Relaxed point defects in NbCuSi (Pnma)

Each is one defect in a periodic cell, named by the atoms that it adds and removes. Nearby atoms may have rearranged, and its site needn't be the most stable one. Unless it was free, the lattice is the bulk crystal's, which may come from another functional.

One interstitial O atom (Cu8Nb8OSi8), relaxed in r2SCAN with the lattice free:
25
Lattice="12.6954 0 0.0127 19.043 3.7369 0.0191 19.0505 0 7.261" pbc="T T T"
Cu 13.691 0.883 0.538
Cu 7.343 0.98 0.532
Si 11.329 0.933 0.877
Si 17.676 0.93 0.884
Nb 22.138 2.8 1.221
Nb 28.541 2.8 1.382
Nb 25.353 2.8 2.359
Nb 31.658 2.8 2.434
Si 14.497 0.926 2.781
Si 20.845 0.937 2.787
Cu 16.899 0.903 3.11
Cu 23.247 0.96 3.117
Cu 33.959 2.8 4.082
Cu 27.568 2.8 4.164
Si 29.96 2.8 4.459
Si 36.37 2.8 4.484
Nb 25.507 0.91 4.892
Nb 19.159 0.953 4.885
Nb 22.345 0.857 6.027
Nb 28.692 1.006 6.033
Si 32.893 2.8 6.399
Si 39.522 2.8 6.391
O 34.569 2.8 6.623
Cu 37.223 2.8 6.79
Cu 43.32 2.8 6.752
